Relaxed structures from a DFT study of these cases:
- pentakis(dimethylamido)tantalum adsorbed on a full inhibitor layer of (dimethylamino)trimethylsilane (bound by SiMe3(NMe2) + H* → SiC3H9* + C2H7N; 2.8 per nm²) on amorphous SiO2 with 4.1 OH per nm²
- the reaction O-H* + Ta(NMe2)5 → O-Ta(NMe2)4* + HNMe2 (Ta(NMe2)5 = pentakis(dimethylamido)tantalum) at a full inhibitor layer of (dimethylamino)trimethylsilane (bound by SiMe3(NMe2) + H* → SiC3H9* + C2H7N; 2.8 per nm²) on amorphous SiO2 with 4.1 OH per nm²
- the reaction O-[C3H9Si]* + Ta(NMe2)5 → O-Ta(NMe2)4* + [C3H9Si]NMe2 (Ta(NMe2)5 = pentakis(dimethylamido)tantalum) at a full inhibitor layer of (dimethylamino)trimethylsilane (bound by SiMe3(NMe2) + H* → SiC3H9* + C2H7N; 2.8 per nm²) on amorphous SiO2 with 4.1 OH per nm²
- pentakis(dimethylamido)tantalum adsorbed on a full inhibitor layer of (dimethylamino)trimethylsilane (bound by SiMe3(NMe2) + H* → SiC3H9* + C2H7N; 2.8 per nm²), less one molecule per cell, on amorphous SiO2 with 4.1 OH per nm²
- the reaction O-H* + Ta(NMe2)5 → O-Ta(NMe2)4* + HNMe2 (Ta(NMe2)5 = pentakis(dimethylamido)tantalum) at a full inhibitor layer of (dimethylamino)trimethylsilane (bound by SiMe3(NMe2) + H* → SiC3H9* + C2H7N; 2.8 per nm²), less one molecule per cell, on amorphous SiO2 with 4.1 OH per nm²
- the reaction O-[C3H9Si]* + Ta(NMe2)5 → O-Ta(NMe2)4* + [C3H9Si]NMe2 (Ta(NMe2)5 = pentakis(dimethylamido)tantalum) at a full inhibitor layer of (dimethylamino)trimethylsilane (bound by SiMe3(NMe2) + H* → SiC3H9* + C2H7N; 2.8 per nm²), less one molecule per cell, on amorphous SiO2 with 4.1 OH per nm²

They can include metastable forms and reference structures, such as a clean host or a free molecule. Learned potentials proposed many of the starting structures, and made any amorphous part.

A slab (C22H74N5O60Si33Ta), relaxed in r2SCAN+rVV10 with the first 34 atoms held:
195
Lattice="12.0481 0 0 -0.1842 12.0409 0 0 0 32.5" pbc="T T F"
H 6.495 8.504 6
H 1.397 2.37 6.221
H 5.891 4.253 6.189
H 11.44 11.547 6.236
O 0.269 11.591 6.618
O 0.771 2.226 6.933
O 8.161 3.645 7.092
H 10.633 4.226 7.212
Si 6.606 3.958 7.436
Si 6.571 8.685 7.449
Si 0.771 0.764 7.654
O 7.192 10.182 7.744
H 2.94 4.14 7.884
Si 9.444 3.98 8.027
O 5.941 2.668 8.148
O 7.549 7.546 8.092
O 5.076 8.57 8.086
O 2.237 0.405 8.21
O 6.488 5.182 8.481
O 9.145 0.083 8.704
O 11.695 0.874 8.784
O 9.067 5.368 8.81
O 3.884 10.753 8.875
O 9.703 2.679 8.951
Si 7.654 6.183 8.968
Si 7.948 10.878 9.001
Si 3.326 0.06 9.347
Si 10.2 1.178 9.301
Si 4.285 9.267 9.312
O 8.806 9.659 9.647
O 2.968 8.441 9.835
O 6.863 11.426 10.101
O 5.329 9.28 10.562
O 2.308 11.819 10.685
Si 3.01 4.301 9.329
O 3.018 5.897 9.459
O 4.47 1.163 9.663
Si 5.356 2.518 9.658
O 4.376 3.746 9.988
O 1.8 3.604 10.154
O 7.298 6.455 10.516
Si 2.853 7.02 10.576
O 6.543 2.643 10.762
O 10.332 1.095 10.908
Si 9.222 9.486 11.209
O 1.41 6.779 11.282
O 10.696 10.038 11.501
O 11.743 3.26 11.556
O 4.143 7.031 11.578
Si 1.31 3.319 11.675
O 9.025 7.968 11.697
Si 7.117 11.47 11.721
O 9.045 3.177 11.757
Si 10.454 2.364 11.924
Si 7.689 7.081 11.94
Si 4.979 8.397 11.914
Si 7.599 2.463 11.971
Si 2.002 0.297 12.128
O 7.886 0.878 12.076
O 8.218 10.375 12.094
O 1.987 1.93 12.216
O 0.313 11.852 12.377
O 6.424 7.969 12.517
O 1.714 4.576 12.648
Si 1.172 6.118 12.754
Si 11.393 10.651 12.827
O 5.933 11.184 12.794
O 3.998 9.235 12.884
O 8.008 5.967 13.047
O 2.756 11.6 13.227
O 10.705 1.861 13.427
O 7.068 2.872 13.448
O 11.715 6.104 13.362
O 0.214 9.403 13.379
O 1.935 7.208 13.706
Si 3.356 10.273 13.948
O 10.34 11.313 13.892
Si 1.131 8.486 14.355
Si 5.933 11.302 14.437
Si 10.227 0.77 14.518
Si 8.309 6.2 14.639
H 4.774 4.503 14.683
H 6.65 7.677 14.695
O 6.106 0.828 14.806
O 8.677 1.15 14.828
Si 7.269 1.944 14.78
H 4.102 2.869 14.775
O 9.704 7.032 14.766
Si 11.232 6.534 14.88
O 2.273 9.5 14.883
O 4.512 10.739 14.952
H 1.888 0.475 15.132
O 7.094 10.498 15.207
O 7.055 7.021 15.273
C 4.348 3.758 15.361
O 8.592 4.856 15.447
O 0.099 7.803 15.394
H 7.914 4.218 15.734
H 3.412 4.167 15.752
O 11.022 0.928 15.896
O 11.466 5.328 15.902
H 1.867 1.977 16.04
C 1.791 0.891 16.135
O 6.996 2.886 16.07
H 11.562 10.119 16.075
H 9.43 9.03 16.449
H 2.647 0.537 16.714
Si 5.526 3.378 16.749
Si 0.18 0.368 16.892
Si 7.335 10.307 16.864
C -0.136 10.559 17.009
H 6.249 5.724 17.13
H 5.299 8.926 17.136
H 9.076 0.178 17.224
H 8.177 8.011 17.155
C 8.617 9.007 17.175
H 0.829 10.105 17.25
H 4.823 1.07 17.307
H 10.207 2.977 17.367
H 1.458 3.646 17.388
H 7.417 0.689 17.519
Si 11.495 5.1 17.547
C 5.718 9.799 17.642
H 4.967 10.591 17.616
C 7.931 11.899 17.627
C 5.908 4.89 17.748
H 1.893 5.332 17.688
H 11.202 10.264 17.784
C 4.918 2.011 17.852
H 9.205 4.332 17.882
C 1.183 4.541 17.949
C 10.184 3.864 18.003
H 11.751 7.528 18.062
H 9.046 9.175 18.167
H 3.935 2.261 18.263
H 5 5.211 18.265
H 10.087 6.991 18.287
H 3.586 7.388 18.252
C 11.132 6.704 18.423
H 6.666 4.687 18.509
C 11.987 1.068 18.597
H 3.027 9.023 18.627
H 5.599 1.853 18.693
H 0.181 2.126 18.675
H 5.884 9.524 18.689
H 8.065 11.722 18.698
H 1.926 7.637 18.808
H 10.954 0.93 18.928
C 2.962 7.981 18.943
H 10.283 3.544 19.043
H 1.308 4.325 19.013
H 2.769 11.586 18.964
H 0.584 0.521 19.288
H 11.306 6.595 19.498
H 5.647 7.126 19.595
H 1.113 10.034 19.686
H 7.32 7.613 19.913
C 3.103 11.715 20.008
H 4.161 11.966 19.988
H 3.833 5.76 20.096
N 3.39 7.83 20.313
H 2.73 0.536 20.41
C 6.397 7.224 20.376
H 6.509 11.97 20.356
H 7.023 10.281 20.512
H 2.215 6.13 20.708
C 3.267 6.453 20.739
C 1.468 10.15 20.72
H 6.637 6.221 20.759
N 2.872 10.518 20.781
C 6.657 11.143 21.071
H 1.285 9.21 21.243
H 0.847 10.929 21.189
N 5.928 8.093 21.433
Ta 4.222 9.202 21.558
H 3.63 6.321 21.76
N 5.44 10.82 21.772
H 7.448 11.466 21.766
H 5.032 0.814 21.967
H 7.903 8.666 21.976
C 6.978 8.271 22.422
C 5.008 11.948 22.572
H 7.233 7.306 22.885
H 4.072 11.73 23.09
H 6.663 8.957 23.209
H 5.95 0.155 23.33
N 3.521 8.8 23.368
H 2.115 10.365 23.394
H 4.787 7.157 23.715
C 2.472 9.555 24.03
C 3.994 7.717 24.211
H 1.617 8.909 24.274
H 3.178 7.021 24.45
H 2.836 9.99 24.971
H 4.389 8.102 25.162

A slab (C22H74N5O60Si33Ta), relaxed in r2SCAN+rVV10 with the first 34 atoms held:
195
Lattice="12.0481 0 0 -0.1842 12.0409 0 0 0 32.5" pbc="T T F"
H 6.495 8.504 6
H 1.397 2.37 6.221
H 5.891 4.253 6.189
H 11.44 11.547 6.236
O 0.269 11.591 6.618
O 0.771 2.226 6.933
O 8.161 3.645 7.092
H 10.633 4.226 7.212
Si 6.606 3.958 7.436
Si 6.571 8.685 7.449
Si 0.771 0.764 7.654
O 7.192 10.182 7.744
H 2.94 4.14 7.884
Si 9.444 3.98 8.027
O 5.941 2.668 8.148
O 7.549 7.546 8.092
O 5.076 8.57 8.086
O 2.237 0.405 8.21
O 6.488 5.182 8.481
O 9.145 0.083 8.704
O 11.695 0.874 8.784
O 9.067 5.368 8.81
O 3.884 10.753 8.875
O 9.703 2.679 8.951
Si 7.654 6.183 8.968
Si 7.948 10.878 9.001
Si 3.326 0.06 9.347
Si 10.2 1.178 9.301
Si 4.285 9.267 9.312
O 8.806 9.659 9.647
O 2.968 8.441 9.835
O 6.863 11.426 10.101
O 5.329 9.28 10.562
O 2.308 11.819 10.685
Si 3.005 4.3 9.327
O 3.018 5.895 9.456
O 4.47 1.162 9.662
Si 5.354 2.519 9.656
O 4.369 3.743 9.989
O 1.79 3.603 10.146
O 7.299 6.459 10.515
Si 2.851 7.019 10.572
O 6.541 2.646 10.757
O 10.332 1.103 10.91
Si 9.208 9.495 11.216
O 1.407 6.771 11.275
O 10.678 10.051 11.521
O 11.743 3.26 11.574
O 4.14 7.029 11.576
Si 1.312 3.314 11.67
O 9.02 7.975 11.704
Si 7.106 11.484 11.718
O 9.038 3.187 11.761
Si 10.446 2.37 11.931
Si 7.689 7.082 11.94
Si 4.982 8.392 11.91
Si 7.592 2.47 11.971
Si 1.999 0.294 12.128
O 7.892 0.887 12.07
O 8.191 10.374 12.098
O 1.993 1.927 12.207
O 0.306 11.862 12.377
O 6.421 7.957 12.524
O 1.734 4.569 12.64
Si 1.184 6.106 12.748
Si 11.382 10.667 12.841
O 5.897 11.233 12.771
O 4.008 9.246 12.868
O 8.022 5.957 13.034
O 2.74 11.602 13.244
O 10.675 1.875 13.443
O 7.034 2.879 13.438
O 11.737 6.073 13.376
O 0.213 9.421 13.393
O 1.938 7.206 13.692
Si 3.362 10.271 13.94
O 10.332 11.338 13.903
Si 1.137 8.484 14.345
Si 5.912 11.334 14.415
Si 10.173 0.787 14.527
Si 8.357 6.135 14.621
H 4.147 3.261 14.736
O 6.047 0.856 14.806
O 8.616 1.153 14.818
Si 7.216 1.963 14.781
H 4.939 4.842 14.784
O 9.733 6.991 14.768
H 6.672 7.588 14.802
H 1.775 1.245 14.854
Si 11.268 6.517 14.892
O 2.304 9.466 14.865
O 4.513 10.734 14.954
O 7.108 10.534 15.119
O 7.125 6.921 15.329
C 4.441 4.083 15.394
O 8.673 4.756 15.36
O 0.113 7.805 15.394
H 1.206 2.722 15.623
H 7.984 4.166 15.714
C 1.562 1.707 15.82
H 3.524 4.527 15.793
O 10.901 0.951 15.943
O 11.511 5.329 15.936
H 0.042 10.456 15.9
O 6.966 2.906 16.075
H 9.397 8.781 16.198
H 2.508 1.773 16.358
H 9.914 10.454 16.37
Si 7.504 10.281 16.734
Si 0.284 0.729 16.751
Si 5.548 3.509 16.773
C 9.25 9.692 16.775
H 1.526 10.742 16.802
C 0.458 10.948 16.778
H 5.388 9.01 16.875
H 4.537 1.277 17.224
H 8.27 0.594 17.336
H 6.554 5.707 17.325
H 10.185 3.027 17.387
H 6.729 8.041 17.467
C 6.309 9.046 17.461
H 1.504 3.893 17.625
Si 11.422 5.186 17.591
H 3.363 8.56 17.592
H 6.563 0.258 17.666
H -0.001 10.479 17.652
C 7.384 11.877 17.688
C 4.751 2.178 17.803
H 9.558 9.5 17.807
H 4.034 10.79 17.795
H 9.148 4.363 17.876
C 6.068 4.903 17.879
H 1.764 5.61 17.935
C 10.133 3.915 18.02
H 9.902 7.09 18.001
C 1.106 4.763 18.149
H 11.583 7.626 18.095
H 3.807 2.55 18.214
C 10.901 6.81 18.344
H 1.768 8.886 18.282
H 5.183 5.326 18.363
C 0.109 1.265 18.524
C 2.804 8.624 18.534
H 6.03 9.309 18.484
H 5.39 1.903 18.645
H 2.599 11.399 18.631
H 0.074 2.34 18.676
H 6.741 4.558 18.668
H 7.62 11.665 18.735
C 3.565 10.901 18.782
H 11.256 0.828 18.962
H 2.8 7.639 19
H 0.965 0.875 19.085
H 10.211 3.601 19.064
H 1.157 4.564 19.222
H 10.86 6.72 19.433
N 3.409 9.605 19.424
H 4.189 11.559 19.386
H 5.031 7.155 19.828
H 6.746 7.351 20.203
H 6.235 10.531 20.494
H 1.187 6.568 20.632
C 5.751 7.195 20.647
H 6.231 0.21 20.886
H 0.964 8.311 20.852
H 2.201 11.842 21.047
H 5.765 6.205 21.13
C 1.336 7.404 21.33
C 6.037 11.233 21.305
Ta 3.696 9.307 21.36
N 5.424 8.262 21.567
H 0.57 11.369 21.56
H 3.098 5.447 21.73
N 2.742 7.53 21.675
N 4.759 10.953 21.936
C 1.618 11.453 21.885
H 6.872 11.171 22.018
H 0.711 7.204 22.213
H 7.399 8.448 22.28
N 2.128 10.169 22.32
C 3.175 6.339 22.371
H 1.832 0.167 22.685
H 4.697 0.865 22.709
H 4.206 6.439 22.701
C 6.371 8.326 22.653
C 4.564 11.859 23.046
H 2.548 6.145 23.255
H 6.365 7.407 23.261
H 6.143 9.165 23.311
H 0.36 9.669 23.358
C 1.449 9.721 23.511
H 3.646 11.621 23.579
H 1.801 8.732 23.805
H 5.4 11.8 23.759
H 1.614 10.406 24.358

A slab (C22H74N5O60Si33Ta), relaxed in r2SCAN+rVV10 with the first 34 atoms held:
195
Lattice="12.0481 0 0 -0.1842 12.0409 0 0 0 32.5" pbc="T T F"
H 6.495 8.504 6
H 1.397 2.37 6.221
H 5.891 4.253 6.189
H 11.44 11.547 6.236
O 0.269 11.591 6.618
O 0.771 2.226 6.933
O 8.161 3.645 7.092
H 10.633 4.226 7.212
Si 6.606 3.958 7.436
Si 6.571 8.685 7.449
Si 0.771 0.764 7.654
O 7.192 10.182 7.744
H 2.94 4.14 7.884
Si 9.444 3.98 8.027
O 5.941 2.668 8.148
O 7.549 7.546 8.092
O 5.076 8.57 8.086
O 2.237 0.405 8.21
O 6.488 5.182 8.481
O 9.145 0.083 8.704
O 11.695 0.874 8.784
O 9.067 5.368 8.81
O 3.884 10.753 8.875
O 9.703 2.679 8.951
Si 7.654 6.183 8.968
Si 7.948 10.878 9.001
Si 3.326 0.06 9.347
Si 10.2 1.178 9.301
Si 4.285 9.267 9.312
O 8.806 9.659 9.647
O 2.968 8.441 9.835
O 6.863 11.426 10.101
O 5.329 9.28 10.562
O 2.308 11.819 10.685
Si 3.008 4.3 9.329
O 3.018 5.896 9.457
O 4.471 1.163 9.663
Si 5.357 2.519 9.658
O 4.373 3.744 9.988
O 1.796 3.604 10.154
O 7.3 6.455 10.517
Si 2.853 7.02 10.575
O 6.545 2.647 10.759
O 10.333 1.096 10.909
Si 9.219 9.488 11.211
O 1.412 6.776 11.281
O 10.693 10.039 11.5
O 11.745 3.256 11.568
O 4.145 7.029 11.575
Si 1.312 3.317 11.676
O 9.023 7.97 11.701
Si 7.115 11.475 11.719
O 9.047 3.178 11.764
Si 10.455 2.36 11.931
Si 7.689 7.081 11.942
Si 4.981 8.395 11.913
Si 7.599 2.466 11.971
Si 2.001 0.297 12.128
O 7.888 0.881 12.071
O 8.212 10.376 12.095
O 1.992 1.93 12.216
O 0.311 11.856 12.375
O 6.424 7.969 12.52
O 1.722 4.574 12.648
Si 1.179 6.115 12.754
Si 11.395 10.65 12.824
O 5.924 11.199 12.787
O 4.001 9.235 12.88
O 8.006 5.966 13.05
O 2.752 11.599 13.229
O 10.701 1.853 13.436
O 7.061 2.874 13.446
O 11.723 6.1 13.362
O 0.226 9.403 13.367
O 1.941 7.203 13.708
Si 3.358 10.271 13.944
O 10.343 11.304 13.894
Si 1.137 8.486 14.347
Si 5.925 11.315 14.43
Si 10.211 0.758 14.52
Si 8.323 6.189 14.639
H 4.815 4.582 14.728
H 6.664 7.67 14.733
O 6.086 0.839 14.808
O 8.658 1.137 14.813
Si 7.258 1.945 14.778
H 4.123 2.955 14.797
O 9.714 7.023 14.764
Si 11.244 6.534 14.879
O 2.279 9.495 14.878
O 4.511 10.74 14.949
H 1.976 0.576 15.139
O 7.096 10.512 15.183
O 7.08 7.01 15.298
C 4.381 3.832 15.396
O 8.617 4.839 15.434
O 0.101 7.812 15.387
H 1.587 2.181 15.742
H 7.943 4.202 15.732
H 3.451 4.243 15.797
O 10.973 0.907 15.918
O 11.494 5.335 15.907
C 1.734 1.14 16.042
O 7.008 2.887 16.072
H 11.76 10.182 16.051
H 9.57 9.276 16.331
H 2.607 1.091 16.695
Si 5.56 3.413 16.771
Si 7.372 10.312 16.833
Si 0.213 0.456 16.862
H 8.445 8.103 17.011
C 0.061 10.642 16.975
C 8.781 9.136 17.072
H 6.357 5.733 17.184
H 5.553 8.67 17.235
H 1.067 10.267 17.176
H 8.943 0.304 17.261
H 4.798 1.118 17.348
H 10.184 3.059 17.43
H 1.468 3.608 17.432
H 7.237 0.658 17.528
H 4.963 10.321 17.458
Si 11.549 5.138 17.556
H 1.948 5.296 17.625
C 5.815 9.659 17.622
C 7.821 11.933 17.635
C 5.993 4.9 17.788
H 11.452 10.287 17.772
C 4.922 2.064 17.881
C 1.226 4.539 17.945
H 9.238 4.459 17.928
C 10.2 3.958 18.051
H -0.082 7.54 18.078
H 9.216 9.3 18.062
H 10.253 7.143 18.201
H 3.95 2.35 18.294
H 5.097 5.24 18.314
C 11.26 6.773 18.403
H 6.745 4.659 18.545
C 12.03 1.114 18.585
H 3.602 7.033 18.569
H 5.6 1.896 18.721
H 0.102 2.191 18.672
H 5.967 9.567 18.702
H 3.06 11.279 18.682
H 7.943 11.743 18.705
H 2.919 8.641 18.845
H 11.04 0.85 18.968
H 1.368 4.382 19.018
H 10.295 3.653 19.096
H 0.723 0.637 19.232
H 1.999 7.185 19.296
C 3 7.639 19.265
H 11.356 6.659 19.487
H 5.892 7.295 19.526
H 7.555 7.858 19.743
H 1.255 9.955 19.691
C 3.398 11.496 19.71
H 4.467 11.706 19.665
H 3.062 0.374 20.024
C 6.683 7.426 20.262
H 4.375 5.707 20.415
H 6.91 0.125 20.629
H 6.992 6.432 20.621
N 3.601 7.682 20.578
N 3.124 10.399 20.605
C 1.698 10.151 20.679
H 7.302 10.493 20.77
C 3.776 6.333 21.091
H 1.175 11.024 21.099
H 2.801 5.837 21.211
H 1.48 9.292 21.314
C 6.844 11.315 21.319
N 6.241 8.263 21.356
Ta 4.461 9.224 21.587
H 4.964 0.841 21.787
H 8.233 8.753 21.919
N 5.571 10.911 21.869
H 4.273 6.346 22.063
H 7.543 11.642 22.105
C 7.294 8.368 22.348
C 5.109 0.012 22.496
H 7.522 7.381 22.777
H 2.135 7.742 22.845
H 3.948 11.779 22.897
H 7.005 9.034 23.161
H 5.724 0.397 23.323
N 3.789 8.903 23.428
C 2.598 8.137 23.748
H 1.86 8.759 24.273
H 2.841 7.29 24.406
H 5.299 9.999 24.398
C 4.434 9.383 24.638
H 3.738 9.988 25.237
H 4.767 8.546 25.267

A slab (C12H44O60Si33), relaxed in r2SCAN+rVV10 with the first 34 atoms held:
149
Lattice="12.0481 0 0 -0.1842 12.0409 0 0 0 27.5" pbc="T T F"
H 6.495 8.504 6
H 1.397 2.37 6.221
H 5.891 4.253 6.189
H 11.44 11.547 6.235
O 0.269 11.591 6.618
O 0.771 2.226 6.933
O 8.161 3.645 7.092
H 10.633 4.226 7.212
Si 6.606 3.958 7.436
Si 6.571 8.685 7.449
Si 0.771 0.764 7.654
O 7.192 10.182 7.743
H 2.94 4.14 7.884
Si 9.444 3.98 8.027
O 5.941 2.668 8.148
O 7.549 7.546 8.092
O 5.076 8.57 8.086
O 2.237 0.405 8.21
O 6.488 5.182 8.481
O 9.145 0.083 8.704
O 11.695 0.874 8.784
O 9.067 5.368 8.81
O 3.884 10.753 8.875
O 9.703 2.679 8.951
Si 7.654 6.183 8.968
Si 7.948 10.878 9
Si 3.326 0.06 9.347
Si 10.2 1.178 9.301
Si 4.285 9.267 9.312
O 8.806 9.659 9.647
O 2.968 8.441 9.835
O 6.863 11.426 10.101
O 5.329 9.28 10.562
O 2.308 11.819 10.685
Si 3.009 4.299 9.329
O 3.027 5.896 9.452
O 4.472 1.161 9.663
Si 5.358 2.517 9.658
O 4.372 3.741 9.99
O 1.794 3.609 10.154
O 7.3 6.457 10.515
Si 2.858 7.017 10.57
O 6.546 2.644 10.761
O 10.333 1.095 10.909
Si 9.212 9.491 11.214
O 1.415 6.77 11.272
O 10.682 10.051 11.505
O 11.747 3.249 11.58
O 4.146 7.029 11.574
Si 1.314 3.315 11.678
O 9.022 7.971 11.703
Si 7.108 11.477 11.719
O 9.049 3.176 11.768
Si 10.454 2.354 11.94
Si 7.69 7.079 11.941
Si 4.982 8.393 11.913
Si 7.6 2.466 11.975
Si 2.001 0.297 12.127
O 7.89 0.88 12.076
O 8.198 10.371 12.097
O 1.998 1.929 12.213
O 0.308 11.863 12.379
O 6.424 7.962 12.522
O 1.726 4.572 12.649
Si 1.182 6.113 12.746
Si 11.389 10.659 12.828
O 5.905 11.214 12.774
O 4.006 9.232 12.884
O 8.007 5.955 13.04
O 2.753 11.595 13.224
O 11.725 6.097 13.35
O 10.689 1.849 13.447
O 7.06 2.878 13.448
O 0.222 9.41 13.362
O 1.939 7.207 13.696
Si 3.359 10.271 13.943
O 10.336 11.308 13.902
Si 1.135 8.489 14.337
Si 5.914 11.327 14.417
Si 10.195 0.758 14.535
Si 8.331 6.16 14.629
H 4.879 4.641 14.724
H 6.662 7.622 14.728
O 6.07 0.85 14.799
O 8.643 1.142 14.832
Si 7.244 1.953 14.784
H 4.098 3.057 14.795
O 9.718 7.001 14.755
Si 11.252 6.53 14.868
O 2.279 9.493 14.87
H 1.862 0.687 14.97
O 4.507 10.745 14.951
O 7.097 10.524 15.145
O 7.093 6.978 15.301
C 4.399 3.921 15.392
O 8.631 4.804 15.412
O 0.096 7.817 15.375
H 1.486 2.283 15.604
H 7.948 4.188 15.735
H 3.489 4.386 15.781
O 10.944 0.892 15.943
C 1.686 1.247 15.889
O 11.517 5.335 15.896
O 6.984 2.892 16.079
H -0.13 10.197 16.095
H 9.689 9.557 16.174
H 2.615 1.219 16.46
Si 0.254 0.52 16.822
Si 5.543 3.441 16.777
H 8.745 8.206 16.789
Si 7.402 10.267 16.778
C 8.949 9.266 16.922
H 5.728 8.453 17.003
C 0.194 10.716 16.996
H 1.217 10.404 17.213
H 4.708 1.157 17.277
H 6.386 5.727 17.251
H 8.776 0.336 17.371
H 10.224 3.068 17.41
H 1.562 3.705 17.39
H 7.031 0.556 17.504
Si 11.578 5.153 17.546
C 5.941 9.386 17.528
H 5.04 10.002 17.509
H 1.962 5.402 17.672
C 7.66 11.889 17.662
C 4.835 2.085 17.836
C 6.011 4.888 17.839
H 11.602 10.365 17.807
H 9.277 4.459 17.923
C 1.269 4.6 17.941
H 9.391 9.411 17.91
C 10.24 3.96 18.04
H -0.052 7.547 18.085
H 3.856 2.39 18.215
H 10.278 7.164 18.184
H 5.137 5.236 18.396
C 11.279 6.784 18.394
C 0.102 1.202 18.545
H 0.184 2.283 18.609
H 6.775 4.604 18.568
H 6.159 9.136 18.57
H 5.473 1.882 18.699
H 7.708 11.687 18.737
H 11.198 0.904 18.991
H 1.397 4.397 19.008
H 10.337 3.646 19.082
H 0.901 0.767 19.153
H 11.361 6.657 19.478

A slab (C12H44O60Si33), relaxed in r2SCAN+rVV10 with the first 34 atoms held:
149
Lattice="12.0481 0 0 -0.1842 12.0409 0 0 0 27.5" pbc="T T F"
H 6.495 8.504 6
H 1.397 2.37 6.221
H 5.891 4.253 6.189
H 11.44 11.547 6.235
O 0.269 11.591 6.618
O 0.771 2.226 6.933
O 8.161 3.645 7.092
H 10.633 4.226 7.212
Si 6.606 3.958 7.436
Si 6.571 8.685 7.449
Si 0.771 0.764 7.654
O 7.192 10.182 7.743
H 2.94 4.14 7.884
Si 9.444 3.98 8.027
O 5.941 2.668 8.148
O 7.549 7.546 8.092
O 5.076 8.57 8.086
O 2.237 0.405 8.21
O 6.488 5.182 8.481
O 9.145 0.083 8.704
O 11.695 0.874 8.784
O 9.067 5.368 8.81
O 3.884 10.753 8.875
O 9.703 2.679 8.951
Si 7.654 6.183 8.968
Si 7.948 10.878 9
Si 3.326 0.06 9.347
Si 10.2 1.178 9.301
Si 4.285 9.267 9.312
O 8.806 9.659 9.647
O 2.968 8.441 9.835
O 6.863 11.426 10.101
O 5.329 9.28 10.562
O 2.308 11.819 10.685
Si 3.013 4.299 9.33
O 3.041 5.895 9.458
O 4.475 1.158 9.662
Si 5.362 2.513 9.663
O 4.373 3.735 9.993
O 1.791 3.618 10.152
O 7.284 6.456 10.512
Si 2.859 7.02 10.572
O 6.539 2.632 10.784
O 10.329 1.087 10.907
Si 9.202 9.478 11.213
O 1.414 6.777 11.264
O 10.678 10.024 11.489
O 11.739 3.243 11.576
O 4.136 7.04 11.588
Si 1.305 3.32 11.672
O 9.009 7.958 11.702
Si 7.107 11.472 11.718
O 9.051 3.167 11.763
Si 10.453 2.341 11.94
Si 7.673 7.072 11.94
Si 4.976 8.404 11.918
Si 7.609 2.451 11.988
Si 1.978 0.306 12.118
O 7.903 0.866 12.086
O 8.186 10.356 12.098
O 1.991 1.938 12.208
O 0.276 11.883 12.323
O 6.413 7.959 12.529
O 1.705 4.578 12.646
Si 1.17 6.12 12.734
Si 11.402 10.651 12.79
O 5.89 11.226 12.764
O 4.002 9.262 12.878
O 7.989 5.936 13.029
O 2.691 11.609 13.247
O 11.701 6.136 13.308
O 0.292 9.43 13.292
O 10.685 1.83 13.446
O 7.117 2.849 13.482
O 1.93 7.194 13.704
Si 3.335 10.291 13.939
O 10.348 11.269 13.877
Si 1.14 8.5 14.311
Si 5.894 11.317 14.407
Si 10.249 0.713 14.534
Si 8.337 6.141 14.612
H 4.286 3.469 14.713
H 5.287 4.925 14.703
O 9.692 7.034 14.718
O 6.125 0.83 14.819
Si 7.31 1.917 14.814
Si 11.232 6.58 14.822
H 6.651 7.578 14.755
O 8.703 1.088 14.892
O 2.292 9.475 14.874
O 4.466 10.801 14.946
O 7.019 10.425 15.123
C 4.689 4.269 15.339
O 7.095 6.925 15.308
O 0.055 7.879 15.33
O 8.701 4.798 15.393
H 8.051 4.149 15.718
H 3.844 4.855 15.713
O 11.108 0.82 15.876
O 11.518 5.399 15.856
O 7.075 2.867 16.106
H 9.635 10.105 16.427
H 8.997 8.473 16.457
H 1.284 10.724 16.563
H 1.759 1.716 16.708
H 11.747 9.955 16.679
Si 5.682 3.583 16.754
Si 7.222 10.146 16.769
C 8.924 9.448 16.933
H 5.882 8.04 16.955
H 4.397 1.481 17.064
C 0.355 10.696 17.133
H 1.877 4.357 17.225
Si 11.841 0.346 17.285
H 10.677 3.039 17.29
H 4.9 9.48 17.285
H 7.961 0.471 17.38
H 6.872 5.665 17.418
C 5.884 9.024 17.42
Si 11.647 5.292 17.506
H 6.237 0.128 17.554
C 1.186 1.529 17.62
H 1.918 6.072 17.639
C 4.7 2.32 17.694
C 7.054 11.757 17.689
C 6.294 4.89 17.922
C 1.424 5.121 17.859
H 0.852 2.486 18.014
C 10.594 3.849 18.016
H 9.547 4.162 18.03
H 11.499 7.736 17.983
H 9.232 9.348 17.975
H 3.791 2.793 18.074
H 9.925 6.948 18.144
H 0.605 10.336 18.137
H 1.871 1.088 18.349
C 10.995 6.832 18.328
H 5.444 5.378 18.407
H 5.255 1.93 18.55
H 6.038 8.881 18.495
H 9.776 11.504 18.633
C 10.603 0.343 18.679
H 9.965 1.227 18.687
H 6.912 4.445 18.706
H 7.192 11.583 18.76
H 1.634 4.868 18.901
H 10.848 3.462 19.005
H 11.134 6.76 19.411
H 11.139 0.309 19.632
